Relaxed structures: Pnma Cr3C(001) on P-3m1 HfSe2(0001)

3 cells of Cr3C(001) on 8 of HfSe2(0001), with [010] along [1-100]; the film is strained by −0.8% and −3.5% in the plane and +2.9% along its normal. The learned potential PET-MAD placed the film on the substrate, for up to three pairs of terminations. DFT then relaxed up to 6 Å on each side of the interface, with the rest of the substrate held and the rest of the film rigid, and the same atoms of each slab alone.

The interface (36 C, 108 Cr, 32 Hf and 64 Se atoms), relaxed in r2SCAN+rVV10:
240
Lattice="0 6.5034 0 -15.0191 0 0 0 0 50.4" pbc="T T F"
Se -13.144 1.083 6.952
Se -9.389 1.083 6.952
Se -5.635 1.083 6.952
Se -1.88 1.083 6.952
Se -11.267 4.334 6.952
Se -7.512 4.334 6.952
Se -3.757 4.334 6.952
Se -0.003 4.334 6.952
Hf -13.146 3.245 8.507
Hf -9.391 3.245 8.507
Hf -5.636 3.245 8.507
Hf -1.881 3.245 8.507
Hf -11.268 6.497 8.507
Hf -7.514 6.497 8.507
Hf -3.759 6.497 8.507
Hf -0.004 6.497 8.507
Se -11.266 2.17 10.057
Se -7.511 2.17 10.057
Se -3.756 2.17 10.057
Se -0.002 2.17 10.057
Se -13.143 5.422 10.057
Se -9.389 5.422 10.057
Se -5.634 5.422 10.057
Se -1.879 5.422 10.057
Se -13.142 1.084 13.164
Se -9.387 1.084 13.164
Se -5.632 1.084 13.164
Se -1.877 1.084 13.164
Se -11.264 4.336 13.164
Se -7.51 4.336 13.164
Se -3.755 4.336 13.164
Se 0 4.336 13.164
Hf -11.264 0 14.719
Hf -7.51 0 14.719
Hf -3.755 0 14.719
Hf 0 0 14.719
Hf -13.142 3.252 14.719
Hf -9.387 3.252 14.719
Hf -5.632 3.252 14.719
Hf -1.877 3.252 14.719
Se -11.264 2.168 16.274
Se -7.51 2.168 16.274
Se -3.755 2.168 16.274
Se 0 2.168 16.274
Se -13.142 5.419 16.274
Se -9.387 5.419 16.274
Se -5.632 5.419 16.274
Se -1.877 5.419 16.274
Se -13.142 1.084 19.354
Se -9.387 1.084 19.354
Se -5.632 1.084 19.354
Se -1.877 1.084 19.354
Se -11.264 4.336 19.354
Se -7.51 4.336 19.354
Se -3.755 4.336 19.354
Se 0 4.336 19.354
Hf -11.264 0 20.909
Hf -7.51 0 20.909
Hf -3.755 0 20.909
Hf 0 0 20.909
Hf -13.142 3.252 20.909
Hf -9.387 3.252 20.909
Hf -5.632 3.252 20.909
Hf -1.877 3.252 20.909
Se -11.264 2.168 22.464
Se -7.51 2.168 22.464
Se -3.755 2.168 22.464
Se 0 2.168 22.464
Se -13.142 5.419 22.464
Se -9.387 5.419 22.464
Se -5.632 5.419 22.464
Se -1.877 5.419 22.464
Se -9.336 1.038 25.485
Se -5.565 1.19 25.535
Se -11.231 4.243 25.525
Se -7.454 4.386 25.474
Se -3.672 4.431 25.528
Se -13.153 0.966 25.557
Se -1.813 1.113 25.617
Se -14.987 4.357 25.573
Hf -7.417 0.055 27.047
Hf -13.146 3.139 27.034
Hf -9.265 3.204 26.992
Hf -11.193 6.426 27.035
Hf -3.766 0.086 27.1
Hf -1.864 3.317 27.089
Hf -5.574 3.414 27.055
Hf -0.011 6.471 27.211
Se -11.188 2.118 28.563
Se -13.047 5.289 28.645
Se -9.27 5.348 28.562
Se -14.998 2.179 28.722
Se -7.379 2.258 28.735
Se -3.758 2.287 28.658
Se -5.623 5.524 28.698
Se -1.943 5.439 28.819
Cr -0.994 0.716 30.645
C -9.033 0.841 30.631
C -13.112 0.777 30.848
Cr -11.018 0.913 30.761
Cr -7.056 0.857 31.102
C -2.828 0.893 31.123
Cr -3.454 2.728 31.121
Cr -8.655 5.446 31.131
Cr -13.44 2.625 31.2
Cr -8.577 2.714 31.187
C -4.746 4.113 31.236
Cr -13.424 5.436 31.171
Cr -3.343 5.472 31.182
C -14.778 4.037 31.294
C -9.908 4.063 31.285
Cr -5.961 2.797 31.946
Cr -5.965 5.409 31.891
Cr -4.479 0.842 32.05
Cr -0.942 2.719 32.004
Cr -0.944 5.316 32.02
Cr -10.984 2.742 32.076
Cr -11.011 5.388 32.083
Cr -14.351 0.783 32.289
C -2.433 4.009 32.329
C -7.465 4.113 32.266
C -12.477 4.032 32.381
Cr -9.375 0.81 32.487
C -11.301 0.808 32.948
C -6.243 0.829 32.949
C -1.203 0.784 32.941
Cr -4.212 4.069 33.312
Cr -14.237 4.059 33.371
Cr -9.225 4.078 33.376
Cr -2.757 2.026 33.474
Cr -7.728 2.143 33.468
Cr -7.714 6.015 33.465
Cr -2.764 6.091 33.477
Cr -12.762 2.102 33.569
Cr -12.752 6.016 33.577
Cr -6.731 4.078 34.212
Cr -1.733 4.057 34.22
Cr -5.282 2.064 34.264
Cr -0.324 2.06 34.325
Cr -11.738 4.056 34.275
Cr -0.327 6.043 34.34
Cr -5.281 6.079 34.267
Cr -10.321 2.078 34.364
Cr -10.315 6.054 34.375
C -13.793 0.804 34.707
C -8.744 0.82 34.666
C -3.745 0.815 34.748
C -5.013 4.064 35.234
C -10.004 4.068 35.275
C -0.023 4.061 35.257
Cr -7.032 0.818 35.745
Cr -13.512 2.832 35.739
Cr -8.475 2.833 35.719
Cr -3.467 2.831 35.684
Cr -13.51 5.3 35.742
Cr -8.469 5.306 35.717
Cr -3.48 5.3 35.696
Cr -12.053 0.813 35.77
Cr -2.029 0.817 35.771
Cr -14.564 0.816 36.554
Cr -9.557 0.816 36.554
Cr -4.551 0.816 36.554
Cr -10.982 2.814 36.569
Cr -5.976 2.814 36.569
Cr -0.969 2.814 36.569
Cr -10.982 5.32 36.569
Cr -5.975 5.32 36.569
Cr -0.969 5.32 36.569
C -12.522 4.069 37.006
C -7.516 4.069 37.006
C -2.509 4.069 37.006
C -11.25 0.817 37.6
C -6.243 0.817 37.6
C -1.237 0.817 37.6
Cr -12.793 2.07 38.04
Cr -7.786 2.07 38.04
Cr -2.78 2.07 38.04
Cr -12.792 6.065 38.038
Cr -7.786 6.065 38.038
Cr -2.78 6.065 38.038
Cr -14.214 4.066 38.057
Cr -9.207 4.066 38.057
Cr -4.201 4.066 38.057
Cr -10.283 2.061 38.896
Cr -5.276 2.061 38.896
Cr -0.27 2.061 38.896
Cr -11.726 4.067 38.855
Cr -6.72 4.067 38.855
Cr -1.713 4.067 38.855
Cr -10.282 6.073 38.895
Cr -5.276 6.073 38.895
Cr -0.27 6.073 38.895
C -13.736 0.816 39.327
C -8.73 0.816 39.327
C -3.723 0.816 39.327
C -10.046 4.065 39.9
C -5.04 4.065 39.9
C -0.034 4.065 39.9
Cr -12.014 0.816 40.33
Cr -7.007 0.816 40.33
Cr -2.001 0.816 40.33
Cr -13.476 5.285 40.349
Cr -8.469 5.285 40.349
Cr -3.463 5.285 40.349
Cr -13.479 2.843 40.353
Cr -8.472 2.843 40.353
Cr -3.466 2.843 40.353
Cr -14.545 0.813 41.162
Cr -9.539 0.813 41.162
Cr -4.533 0.813 41.162
Cr -10.979 2.813 41.242
Cr -5.973 2.813 41.242
Cr -0.967 2.813 41.242
Cr -10.979 5.322 41.238
Cr -5.973 5.322 41.238
Cr -0.966 5.322 41.238
C -12.559 4.068 41.691
C -7.552 4.068 41.691
C -2.546 4.068 41.691
C -11.28 0.816 42.216
C -6.273 0.816 42.216
C -1.267 0.816 42.216
Cr -12.857 2.081 42.591
Cr -7.851 2.081 42.591
Cr -2.844 2.081 42.591
Cr -12.847 6.055 42.582
Cr -7.84 6.055 42.582
Cr -2.834 6.055 42.582
Cr -14.292 4.077 42.741
Cr -9.286 4.077 42.741
Cr -4.28 4.077 42.741
Cr -10.104 2.086 43.31
Cr -5.098 2.086 43.31
Cr -0.091 2.086 43.31
Cr -10.092 6.062 43.314
Cr -5.085 6.062 43.314
Cr -0.079 6.062 43.314
Cr -11.672 4.069 43.443
Cr -6.666 4.069 43.443
Cr -1.659 4.069 43.443

The strained slab of Pnma Cr3C(001) alone (36 C and 108 Cr atoms), relaxed in r2SCAN+rVV10:
144
Lattice="0 6.5034 0 -15.0191 0 0 0 0 26.88" pbc="T T F"
C -3.391 0.813 6.972
C -12.999 0.813 7.143
C -8.909 0.813 7.063
Cr -10.976 0.813 7.344
Cr -3.467 2.693 7.738
C -4.805 4.065 7.732
Cr -3.467 5.435 7.738
Cr -7.04 0.813 7.843
Cr -1.732 0.813 7.756
Cr -13.354 2.624 7.77
Cr -8.565 2.677 7.818
C -14.691 4.065 7.77
C -9.857 4.065 7.792
Cr -13.353 5.506 7.77
Cr -8.565 5.452 7.818
Cr -5.95 2.775 8.543
Cr -5.95 5.354 8.543
Cr -14.362 0.813 8.561
Cr -4.449 0.813 8.559
Cr -10.961 2.757 8.637
Cr -0.868 2.793 8.562
Cr -0.868 5.337 8.562
Cr -10.961 5.372 8.637
C -7.435 4.065 8.896
C -2.378 4.065 8.881
Cr -9.338 0.813 8.998
C -12.433 4.065 8.983
C -11.261 0.813 9.499
C -6.182 0.813 9.622
C -1.133 0.813 9.629
Cr -14.196 4.064 9.944
Cr -4.178 4.064 9.93
Cr -2.743 2.065 9.965
Cr -9.208 4.064 9.979
Cr -2.744 6.064 9.965
Cr -12.755 2.067 10.097
Cr -7.704 2.134 10.077
Cr -7.704 5.995 10.077
Cr -12.755 6.062 10.096
Cr -11.72 4.065 10.844
Cr -6.705 4.064 10.821
Cr -1.721 4.065 10.799
Cr -10.298 2.072 10.923
Cr -5.224 2.07 10.87
Cr -0.25 2.073 10.885
Cr -10.298 6.057 10.923
Cr -5.224 6.059 10.87
Cr -0.25 6.056 10.885
C -13.738 0.813 11.319
C -8.726 0.813 11.251
C -3.685 0.813 11.279
C -15.008 4.064 11.822
C -4.97 4.064 11.831
C -9.986 4.064 11.853
Cr -12.006 0.813 12.348
Cr -6.994 0.813 12.317
Cr -1.984 0.813 12.324
Cr -13.462 2.834 12.301
Cr -8.453 2.827 12.303
Cr -3.433 2.824 12.278
Cr -13.463 5.295 12.301
Cr -8.453 5.302 12.303
Cr -3.433 5.305 12.278
Cr -14.526 0.813 13.124
Cr -9.52 0.813 13.124
Cr -4.514 0.813 13.124
Cr -10.945 2.811 13.139
Cr -5.938 2.811 13.139
Cr -0.932 2.811 13.139
Cr -10.944 5.317 13.139
Cr -5.938 5.317 13.139
Cr -0.931 5.317 13.139
C -12.485 4.066 13.576
C -7.478 4.066 13.576
C -2.472 4.066 13.576
C -11.212 0.814 14.17
C -6.206 0.814 14.17
C -1.2 0.814 14.17
Cr -12.755 2.067 14.61
Cr -7.749 2.067 14.61
Cr -2.743 2.067 14.61
Cr -14.176 4.063 14.627
Cr -9.17 4.063 14.627
Cr -4.163 4.063 14.627
Cr -12.755 6.062 14.607
Cr -7.749 6.062 14.607
Cr -2.742 6.062 14.607
Cr -11.689 4.065 15.425
Cr -6.682 4.065 15.425
Cr -1.676 4.065 15.425
Cr -10.245 2.058 15.466
Cr -5.239 2.058 15.466
Cr -0.232 2.058 15.466
Cr -10.245 6.07 15.465
Cr -5.238 6.07 15.465
Cr -0.232 6.07 15.465
C -13.699 0.813 15.897
C -8.692 0.813 15.897
C -3.686 0.813 15.897
C -15.015 4.062 16.47
C -10.009 4.062 16.47
C -5.003 4.062 16.47
Cr -11.976 0.813 16.9
Cr -6.97 0.813 16.9
Cr -1.964 0.813 16.9
Cr -13.441 2.84 16.923
Cr -8.435 2.84 16.923
Cr -3.428 2.84 16.923
Cr -13.438 5.283 16.919
Cr -8.432 5.283 16.919
Cr -3.425 5.283 16.919
Cr -14.508 0.81 17.732
Cr -9.501 0.81 17.732
Cr -4.495 0.81 17.732
Cr -10.942 2.81 17.813
Cr -5.936 2.81 17.813
Cr -0.929 2.81 17.813
Cr -10.942 5.319 17.808
Cr -5.935 5.319 17.808
Cr -0.929 5.319 17.808
C -12.521 4.065 18.261
C -7.515 4.065 18.261
C -2.509 4.065 18.261
C -11.242 0.813 18.786
C -6.236 0.813 18.786
C -1.229 0.813 18.786
Cr -12.82 2.078 19.162
Cr -7.813 2.078 19.162
Cr -2.807 2.078 19.162
Cr -12.809 6.052 19.152
Cr -7.803 6.052 19.152
Cr -2.797 6.052 19.152
Cr -14.255 4.074 19.311
Cr -9.248 4.074 19.311
Cr -4.242 4.074 19.311
Cr -10.066 2.083 19.88
Cr -5.06 2.083 19.88
Cr -0.054 2.083 19.88
Cr -10.054 6.059 19.884
Cr -5.048 6.059 19.884
Cr -0.042 6.059 19.884
Cr -11.635 4.066 20.013
Cr -6.628 4.066 20.013
Cr -1.622 4.066 20.013
